Relaxed surfaces of ZnCd3S4 (Pmn21)

Miller indices refer to the conventional cell with roughly a = 8.2 Å, b = 7.1 Å, c = 6.7 Å. A slab's termination, or an adsorbate's site, needn't be the most stable one. Unless it was free, the lattice is the bulk crystal's, which may come from another functional.

A (010) slab with H added as an adsorbate (12 Cd, 1 H, 16 S and 4 Zn atoms, net moment 0.7 μB), relaxed in RPBE with the first 24 atoms held:
33
Lattice="6.7841 0 0 0 8.3202 0 0 0 26.7057" pbc="T T F"
S 4.115 4.16 5.801
S 4.373 0 5.953
Cd 6.46 4.16 6.537
Zn 6.493 0 6.691
Cd 3.486 2.079 7.136
Cd 3.486 6.241 7.136
S 0.825 1.977 7.277
S 0.825 6.343 7.277
S 4.225 2.184 9.7
S 4.225 6.136 9.7
Cd 0.035 2.075 9.799
Cd 0.035 6.245 9.799
Zn 3.474 4.16 10.831
Cd 3.473 0 10.901
S 1.066 4.16 10.897
S 0.866 0 11.095
S 4.258 4.16 13.111
S 4.458 0 13.308
Cd 0.081 4.16 13.304
Zn 0.082 0 13.374
Cd 3.428 2.085 14.407
Cd 3.428 6.235 14.407
S 0.833 1.976 14.506
S 0.833 6.344 14.506
S 4.187 2.176 16.939
S 4.187 6.133 16.939
Cd 6.765 2.271 16.963
Cd 6.764 6.034 16.963
Zn 3.132 4.154 17.502
S 0.833 8.313 18.065
S 1.007 4.154 18.31
Cd 3.583 8.313 18.445
H 0.303 0 19.309

A (010) slab with H added as an adsorbate (12 Cd, 1 H, 16 S and 4 Zn atoms, net moment 1 μB), relaxed in RPBE with the first 24 atoms held:
33
Lattice="6.7841 0 0 0 8.3202 0 0 0 26.7057" pbc="T T F"
S 4.115 4.16 5.801
S 4.373 0 5.953
Cd 6.46 4.16 6.537
Zn 6.493 0 6.691
Cd 3.486 2.079 7.136
Cd 3.486 6.241 7.136
S 0.825 1.977 7.277
S 0.825 6.343 7.277
S 4.225 2.184 9.7
S 4.225 6.136 9.7
Cd 0.035 2.075 9.799
Cd 0.035 6.245 9.799
Zn 3.474 4.16 10.831
Cd 3.473 0 10.901
S 1.066 4.16 10.897
S 0.866 0 11.095
S 4.258 4.16 13.111
S 4.458 0 13.308
Cd 0.081 4.16 13.304
Zn 0.082 0 13.374
Cd 3.428 2.085 14.407
Cd 3.428 6.235 14.407
S 0.833 1.976 14.506
S 0.833 6.344 14.506
H 2.032 4.157 15.962
S 4.274 2.141 16.931
S 4.276 6.179 16.931
Cd 0.105 2.034 17.062
Cd 0.106 6.286 17.062
Zn 3.123 4.16 17.28
Cd 3.109 0 17.695
S 1.016 4.16 18.207
S 0.77 0 18.445

A (010) slab (12 Cd, 16 S and 4 Zn atoms), relaxed in RPBE with the first 24 atoms held:
32
Lattice="6.7841 0 0 0 8.3202 0 0 0 26.7057" pbc="T T F"
S 4.115 4.16 5.801
S 4.373 0 5.953
Cd 6.46 4.16 6.537
Zn 6.493 0 6.691
Cd 3.486 2.079 7.136
Cd 3.486 6.241 7.136
S 0.825 1.977 7.277
S 0.825 6.343 7.277
S 4.225 2.184 9.7
S 4.225 6.136 9.7
Cd 0.035 2.075 9.799
Cd 0.035 6.245 9.799
Zn 3.474 4.16 10.831
Cd 3.473 0 10.901
S 1.066 4.16 10.897
S 0.866 0 11.095
S 4.258 4.16 13.111
S 4.458 0 13.308
Cd 0.081 4.16 13.304
Zn 0.082 0 13.374
Cd 3.428 2.085 14.407
Cd 3.428 6.235 14.407
S 0.833 1.976 14.506
S 0.833 6.344 14.506
S 4.216 2.183 16.928
S 4.216 6.137 16.928
Cd 0.094 2.083 17.07
Cd 0.093 6.238 17.07
Zn 3.097 4.16 17.514
Cd 3.066 0 17.665
S 0.978 4.16 18.254
S 0.722 0 18.402

A (010) slab with H2O added as an adsorbate (12 Cd, 2 H, 1 O, 16 S and 4 Zn atoms), relaxed in RPBE with the first 24 atoms held:
35
Lattice="6.7841 0 0 0 8.3202 0 0 0 26.7057" pbc="T T F"
S 4.115 4.16 5.801
S 4.373 0 5.953
Cd 6.46 4.16 6.537
Zn 6.493 0 6.691
Cd 3.486 2.079 7.136
Cd 3.486 6.241 7.136
S 0.825 1.977 7.277
S 0.825 6.343 7.277
S 4.225 2.184 9.7
S 4.225 6.136 9.7
Cd 0.035 2.075 9.799
Cd 0.035 6.245 9.799
Zn 3.474 4.16 10.831
Cd 3.473 0 10.901
S 1.066 4.16 10.897
S 0.866 0 11.095
S 4.258 4.16 13.111
S 4.458 0 13.308
Cd 0.081 4.16 13.304
Zn 0.082 0 13.374
Cd 3.428 2.085 14.407
Cd 3.428 6.235 14.407
S 0.833 1.976 14.506
S 0.833 6.344 14.506
S 4.211 2.172 16.928
S 4.216 6.137 16.921
Cd 0.092 2.094 17.039
Cd 0.096 6.22 17.047
Zn 3.121 4.158 17.498
Cd 3.18 8.302 17.927
S 0.998 4.155 18.251
S 0.72 0.001 18.384
H 5.545 8.27 19.686
O 4.6 8.27 19.974
H 4.517 0.737 20.538

A (010) slab with H2O added as an adsorbate (12 Cd, 2 H, 1 O, 16 S and 4 Zn atoms), relaxed in RPBE with the first 24 atoms held:
35
Lattice="6.7841 0 0 0 8.3202 0 0 0 26.7057" pbc="T T F"
S 4.115 4.16 5.801
S 4.373 0 5.953
Cd 6.46 4.16 6.537
Zn 6.493 0 6.691
Cd 3.486 2.079 7.136
Cd 3.486 6.241 7.136
S 0.825 1.977 7.277
S 0.825 6.343 7.277
S 4.225 2.184 9.7
S 4.225 6.136 9.7
Cd 0.035 2.075 9.799
Cd 0.035 6.245 9.799
Zn 3.474 4.16 10.831
Cd 3.473 0 10.901
S 1.066 4.16 10.897
S 0.866 0 11.095
S 4.258 4.16 13.111
S 4.458 0 13.308
Cd 0.081 4.16 13.304
Zn 0.082 0 13.374
Cd 3.428 2.085 14.407
Cd 3.428 6.235 14.407
S 0.833 1.976 14.506
S 0.833 6.344 14.506
S 4.219 2.186 16.911
S 4.21 6.131 16.926
Cd 0.096 6.248 17.047
Cd 0.104 2.074 17.053
Cd 3.097 0.006 17.627
Zn 3.203 4.145 17.804
S 0.952 4.165 18.282
S 0.757 8.318 18.4
H 5.38 4.099 19.549
O 4.422 4.066 19.76
H 4.27 4.824 20.349
